Relaxed surfaces of AsTa29N50 (Amm2)

Miller indices refer to the conventional cell with roughly a = 10.3 Å, b = 19.2 Å, c = 10.3 Å. A slab's termination, or an adsorbate's site, needn't be the most stable one. Unless it was free, the lattice is the bulk crystal's, which may come from another functional.

A (010) slab (2 As, 100 N and 58 Ta atoms), relaxed in r2SCAN:
160
Lattice="10.2695 0 0 0 10.3298 0 0 0 32.2771" pbc="T T F"
N 9.839 3.794 7.325
N 9.839 6.536 7.325
N 0.405 1.362 7.423
N 7.234 3.417 7.426
N 2.299 5.165 7.404
N 7.234 6.913 7.426
N 0.405 8.968 7.423
N 7.984 0 7.487
N 2.987 1.662 7.557
Ta 8.824 1.954 7.58
Ta 1.417 3.191 7.558
Ta 8.306 5.165 7.609
Ta 1.417 7.139 7.558
Ta 8.824 8.376 7.58
N 2.987 8.668 7.557
Ta 1.883 0 7.89
N 4.643 3.806 9.227
Ta 3.105 5.165 9.216
N 4.643 6.524 9.227
Ta 7.149 0 9.324
N 5.652 1.376 9.339
Ta 6.523 3.222 9.275
Ta 6.523 7.107 9.275
N 5.652 8.954 9.339
N 8.352 1.868 9.414
Ta 3.782 1.997 9.363
N 1.879 3.402 9.378
N 7.697 5.165 9.435
N 1.879 6.928 9.378
Ta 3.782 8.333 9.363
N 8.352 8.462 9.414
N 2.457 0 9.779
N 7.879 0 11.291
N 3.224 2.101 11.282
N 7.128 3.345 11.301
N 2.488 5.165 11.321
N 7.128 6.985 11.301
N 3.224 8.229 11.282
As 1.609 0 11.434
N 0.52 1.403 11.397
Ta 8.893 2.003 11.379
Ta 1.451 3.277 11.372
N 9.806 3.797 11.388
Ta 8.295 5.165 11.388
N 9.806 6.532 11.388
Ta 1.451 7.053 11.372
Ta 8.893 8.327 11.379
N 0.52 8.927 11.397
N 2.584 0 13.006
Ta 3.755 1.974 13.144
Ta 3.755 8.356 13.144
Ta 7.122 0 13.207
N 5.605 1.356 13.163
Ta 6.495 3.195 13.231
Ta 6.495 7.135 13.231
N 5.605 8.974 13.163
N 8.278 1.802 13.27
N 1.978 3.376 13.291
N 4.662 3.811 13.299
Ta 3.149 5.165 13.287
N 7.54 5.165 13.268
N 4.662 6.518 13.299
N 1.978 6.954 13.291
N 8.278 8.528 13.27
N 3.135 1.741 15.122
N 3.135 8.589 15.122
Ta 1.979 0 15.17
N 7.739 0 15.185
N 0.442 1.354 15.177
Ta 8.857 1.953 15.221
Ta 1.336 3.183 15.19
N 7.108 3.323 15.178
N 9.763 3.799 15.214
N 2.4 5.165 15.196
Ta 8.246 5.165 15.197
N 9.763 6.53 15.214
N 7.108 7.007 15.178
Ta 1.336 7.147 15.19
Ta 8.857 8.377 15.221
N 0.442 8.976 15.177
N 2.604 0 17.093
Ta 7.113 0 17.107
N 5.576 1.354 17.1
Ta 3.722 1.953 17.056
Ta 6.471 3.183 17.087
N 1.974 3.323 17.099
N 4.628 3.799 17.064
Ta 3.112 5.165 17.08
N 7.535 5.165 17.081
N 4.628 6.53 17.064
N 1.974 7.007 17.099
Ta 6.471 7.147 17.087
Ta 3.722 8.377 17.056
N 5.576 8.976 17.1
N 8.27 1.741 17.155
N 8.27 8.589 17.155
N 3.144 1.802 19.007
Ta 1.36 3.195 19.046
N 7.113 3.376 18.986
N 9.797 3.811 18.978
N 2.405 5.165 19.009
Ta 8.284 5.165 18.99
N 9.797 6.518 18.978
N 7.113 6.954 18.986
Ta 1.36 7.135 19.046
N 3.144 8.528 19.007
Ta 1.987 0 19.07
N 0.471 1.356 19.114
Ta 8.89 1.974 19.133
Ta 8.89 8.356 19.133
N 0.471 8.974 19.114
N 7.719 0 19.271
As 6.743 0 20.843
N 5.655 1.403 20.88
Ta 3.758 2.003 20.898
Ta 6.586 3.277 20.905
N 4.671 3.797 20.889
Ta 3.16 5.165 20.889
N 4.671 6.532 20.889
Ta 6.586 7.053 20.905
Ta 3.758 8.327 20.898
N 5.655 8.927 20.88
N 2.744 0 20.986
N 8.358 2.101 20.995
N 1.993 3.345 20.976
N 7.623 5.165 20.956
N 1.993 6.985 20.976
N 8.358 8.229 20.995
N 7.592 0 22.498
N 2.562 5.165 22.842
N 0.517 1.376 22.938
N 3.217 1.868 22.863
Ta 8.917 1.997 22.914
N 7.013 3.402 22.9
N 7.013 6.928 22.9
Ta 8.917 8.333 22.914
N 3.217 8.462 22.863
N 0.517 8.954 22.938
Ta 2.014 0 22.953
Ta 1.388 3.222 23.002
Ta 1.388 7.107 23.002
N 9.778 3.806 23.05
Ta 8.239 5.165 23.061
N 9.778 6.524 23.05
Ta 7.018 0 24.387
N 8.122 1.662 24.72
Ta 3.69 1.954 24.697
Ta 6.551 3.191 24.719
Ta 3.172 5.165 24.669
Ta 6.551 7.139 24.719
Ta 3.69 8.376 24.697
N 8.122 8.668 24.72
N 2.849 0 24.791
N 5.54 1.362 24.854
N 2.1 3.417 24.851
N 7.433 5.165 24.873
N 2.1 6.913 24.851
N 5.54 8.968 24.854
N 4.704 3.794 24.952
N 4.704 6.536 24.952

A (031) slab (2 As, 100 N and 58 Ta atoms), relaxed in r2SCAN with the first 66 atoms held:
160
Lattice="10.3298 0 0 0 18.1627 0 0 0 26.9925" pbc="T T F"
Ta 0 6.505 11.326
Ta 5.165 17.293 11.402
N 5.165 6.096 11.495
N 1.353 2.401 11.562
N 8.977 2.401 11.562
Ta 1.98 16.7 11.636
Ta 8.35 16.7 11.636
N 1.746 5.526 11.941
N 8.584 5.526 11.941
N 3.323 12.845 11.85
N 7.006 12.845 11.85
Ta 3.184 1.643 12.038
Ta 7.146 1.643 12.038
N 0 12.219 12.242
N 3.813 15.996 12.215
N 6.517 15.996 12.215
Ta 0 1.083 12.337
Ta 5.165 11.881 12.452
N 5.165 0.751 12.631
N 1.358 15.14 12.629
N 8.972 15.14 12.629
Ta 1.974 11.358 12.78
Ta 8.355 11.358 12.78
N 1.746 0.101 12.947
N 8.584 0.101 12.947
N 3.389 7.495 12.891
N 6.941 7.495 12.891
Ta 3.194 14.411 13.147
Ta 7.136 14.411 13.147
N 3.793 10.596 13.255
N 6.537 10.596 13.255
Ta 5.165 6.489 13.491
N 0 7.128 13.459
Ta 0 13.871 13.473
N 5.165 13.512 13.697
N 1.391 9.74 13.79
N 8.939 9.74 13.79
Ta 1.98 6.019 13.92
Ta 8.35 6.019 13.92
N 3.326 2.118 14.004
N 7.004 2.118 14.004
N 1.801 12.892 14.102
N 8.529 12.892 14.102
N 0 1.568 14.328
N 3.813 5.189 14.299
N 6.517 5.189 14.299
Ta 3.268 8.979 14.265
Ta 7.061 8.979 14.265
As 0 8.783 14.388
Ta 5.165 1.152 14.613
N 5.165 8.087 14.823
Ta 1.951 0.627 14.915
Ta 8.379 0.627 14.915
N 1.358 4.442 14.887
N 8.972 4.442 14.887
N 3.326 14.914 15.105
N 7.004 14.914 15.105
N 2.079 7.474 15.206
N 8.251 7.474 15.206
Ta 3.194 3.657 15.315
Ta 7.136 3.657 15.315
N 3.799 18.02 15.394
N 6.531 18.02 15.394
N 0 14.382 15.457
Ta 0 3.127 15.657
Ta 5.165 13.943 15.706
N 3.347 15.909 7.42
N 6.983 15.909 7.42
Ta 5.165 15.218 8.119
N 0 15.561 8.209
N 1.474 0.034 8.3
N 8.856 0.034 8.3
Ta 1.964 14.725 8.418
Ta 8.366 14.725 8.418
N 3.369 10.668 8.564
N 6.961 10.668 8.564
N 3.856 13.771 8.8
N 6.474 13.771 8.8
As 0 17.422 8.84
Ta 3.083 17.404 8.834
Ta 7.247 17.404 8.834
N 0 10.064 9.014
Ta 5.165 9.935 9.246
N 1.362 12.992 9.29
N 8.967 12.992 9.29
N 5.165 16.629 9.393
Ta 1.943 9.447 9.53
Ta 8.387 9.447 9.53
N 3.34 5.299 9.681
N 6.99 5.299 9.681
Ta 3.194 12.305 9.778
Ta 7.136 12.305 9.778
N 2.199 15.959 9.802
N 8.131 15.959 9.802
N 3.832 8.485 9.883
N 6.498 8.485 9.883
N 0 4.759 10.139
Ta 0 11.771 10.154
Ta 5.165 4.583 10.366
N 1.358 7.724 10.422
N 8.972 7.724 10.422
N 5.165 11.364 10.504
N 3.388 0.069 10.669
N 6.942 0.069 10.669
Ta 1.909 4.131 10.677
Ta 8.421 4.131 10.677
Ta 3.182 6.993 10.848
Ta 7.148 6.993 10.848
N 0 17.464 10.824
N 1.83 10.758 10.859
N 8.499 10.758 10.859
N 3.826 3.174 11.105
N 6.504 3.174 11.105
N 1.342 17.284 15.925
N 8.988 17.284 15.925
N 5.165 2.797 15.975
N 0 8.953 16.203
N 3.405 9.671 16.151
N 6.925 9.671 16.151
Ta 1.976 13.451 16.167
Ta 8.354 13.451 16.167
N 1.795 2.173 16.331
N 8.535 2.173 16.331
Ta 3.232 16.332 16.343
Ta 7.098 16.332 16.343
N 3.797 12.713 16.593
N 6.533 12.713 16.593
Ta 0 15.856 16.64
N 5.165 15.719 16.84
Ta 5.165 8.653 16.914
N 1.325 11.921 17.071
N 9.004 11.921 17.071
N 3.236 4.349 17.246
N 7.094 4.349 17.246
Ta 2.001 8.023 17.161
Ta 8.329 8.023 17.161
N 1.796 15.126 17.342
N 8.534 15.126 17.342
Ta 0 10.415 17.519
Ta 3.211 10.967 17.472
Ta 7.119 10.967 17.472
N 0 3.666 17.667
N 3.811 7.422 17.774
N 6.519 7.422 17.774
N 5.165 10.367 18.036
Ta 5.165 3.124 18.083
N 1.316 6.559 18.124
N 9.014 6.559 18.124
Ta 2.14 2.976 18.171
Ta 8.19 2.976 18.171
N 1.722 9.709 18.316
N 8.608 9.709 18.316
Ta 3.252 5.678 18.621
Ta 7.077 5.678 18.621
N 3.679 2.099 18.747
N 6.651 2.099 18.747
Ta 0 5.147 18.857
N 5.165 5.027 19.084
N 1.835 4.477 19.552
N 8.495 4.477 19.552

A (111) slab (2 As, 100 N and 58 Ta atoms), relaxed in r2SCAN with the first 70 atoms held:
160
Lattice="10.9067 0 0 -4.8348 13.7402 0 0 0 29.4045" pbc="T T F"
N 5.392 12.39 11.716
Ta 0.562 7.474 11.776
Ta -3.527 12.733 11.906
Ta 9.388 0.694 11.962
Ta 5.318 6.034 12.131
N 0.458 1.081 12.175
N 0.984 5.541 12.419
Ta 1.504 10.503 12.353
N 3.522 10.672 12.546
N 0.786 12.411 12.478
N 7.316 6.137 12.561
N 5.839 3.921 12.682
N 2.034 8.48 12.74
N 8.542 2.232 12.807
Ta 7.858 4.151 12.944
N -2.706 9.149 12.86
Ta 3.999 8.551 13.131
N -2.127 13.607 13.099
Ta 4.712 0.19 13.272
Ta 1.882 1.901 13.373
N 3.872 2.282 13.545
Ta -2.176 7.282 13.511
N 4.419 6.653 13.745
N -0.274 7.613 13.738
Ta 4.859 11.673 13.687
N 4.126 13.572 13.781
N -4.014 11.867 13.908
N -1.445 5.165 14.1
As 0.453 5.152 14.085
N 5.392 9.626 14.141
N 0.984 3.449 14.253
N 0.786 10.378 14.261
N 6.124 1.045 14.446
Ta 7.379 9.769 14.505
Ta 8.119 1.375 14.607
Ta 5.318 3.1 14.704
Ta 1.108 8.437 14.828
N 7.316 3.512 14.863
N 7.846 7.886 15.143
Ta -2.662 12.884 15.067
N 1.459 1.057 15.168
N 1.493 6.199 15.278
N 3.116 8.497 15.251
N -0.628 13.058 15.266
N 4.419 4.619 15.529
N -2.127 10.838 15.528
Ta 3.663 6.513 15.637
N 4.126 11.519 15.582
N 9.496 2.172 15.827
Ta -0.123 10.967 15.871
Ta 0.562 2.56 16.086
Ta 8.731 4.305 16.122
Ta 4.554 9.602 16.2
Ta 5.583 0.324 16.414
N 4.892 2.238 16.524
N -0.274 4.487 16.479
N 0.25 9.051 16.471
N 7.588 0.499 16.613
N 6.53 9.764 16.611
N 5.077 7.491 16.751
N 7.846 5.845 16.934
N 1.289 12.02 16.871
Ta 7.091 7.737 17.033
N -3.375 12.734 16.977
N 2.034 3.384 17.209
Ta 3.284 12.137 17.22
Ta 3.999 3.763 17.33
Ta 1.108 5.461 17.439
N 3.116 5.872 17.553
Ta -2.953 10.844 17.581
N 5.346 4.124 7.45
Ta 6.238 2.596 8.294
N 8.16 2.659 8.338
N 1.329 8.803 8.288
Ta 2.335 7.116 8.604
N 4.224 7.258 8.596
N 2.617 5.109 8.694
N 4.216 12.639 8.675
N 6.345 0.65 8.793
N -1.839 5.516 8.825
Ta 4.676 5.029 8.979
N -1.539 10.036 9.031
Ta 8.376 0.604 9.098
Ta 0.531 10.164 9.344
Ta 9.451 3.757 9.43
Ta -2.034 11.895 9.412
N -0.224 12.285 9.399
N 0.541 3.618 9.69
N 5.019 10.048 9.652
Ta 5.521 8.243 9.751
N 5.403 3.214 9.875
N 7.479 8.241 9.914
N -3.145 13.613 9.967
N 9.895 1.504 10.069
N 6.113 5.969 10.062
Ta 8.112 6.171 10.318
N 2.03 11.154 10.31
Ta 4.057 11.557 10.268
Ta 0.949 1.688 10.368
N 1.747 6.842 10.388
Ta 1.073 13.29 10.529
Ta 1.901 4.788 10.64
Ta -2.061 9.195 10.873
N 3.038 13.681 10.893
N 8.582 4.268 11.07
N 3.858 4.957 11.162
N 0.1 9.487 11.159
N -2.492 11.266 11.173
N -1.399 7.292 11.334
N 4.956 1 11.426
N 2.358 2.77 11.408
Ta 4.42 2.979 11.593
N 4.897 7.941 11.563
Ta 8.934 1.463 17.756
N 3.783 10.255 17.866
N 0.082 1.766 18.023
N 8.372 3.461 17.961
N -0.927 10.929 18.039
N -2.443 8.732 18.233
N 4.683 13.237 18.181
N 4.895 0.224 18.325
N 0.159 6.947 18.282
Ta -0.412 9.016 18.325
N 5.442 4.679 18.52
Ta 4.657 6.66 18.645
Ta -4.264 13.427 18.845
Ta 7.538 4.947 18.876
Ta 1.544 2.741 19.004
N 6.557 7.029 18.96
Ta 0.46 12.122 18.995
N 3.518 3.059 19.299
N -3.772 11.47 19.269
N 0.717 4.552 19.415
N 7.874 1.226 19.452
N 3.669 8.098 19.543
N 1.107 9.695 19.492
N 2.43 12.042 19.472
N 2.051 0.884 19.636
Ta 3.263 10.257 19.817
Ta 3.983 0.755 19.965
Ta -0.187 6.183 19.995
Ta 7.996 7.986 20.04
N 8.782 5.971 20.074
Ta 4.96 3.962 20.318
Ta 3.94 13.29 20.431
N -0.448 12.713 20.543
N 6.966 3.886 20.571
N -1 8.385 20.554
N 5.817 13.568 20.582
N 4.694 11.126 20.671
N 4.263 5.725 20.884
Ta 7.112 1.918 21.033
N 6.873 9.151 20.966
As 6.529 10.932 20.962
N 5.163 1.937 21.073
N 1.311 7.063 21.079
Ta 3.231 7.401 21.214
Ta 0.77 8.974 21.195
N 2.662 9.239 21.774
N 8.035 0.487 21.941
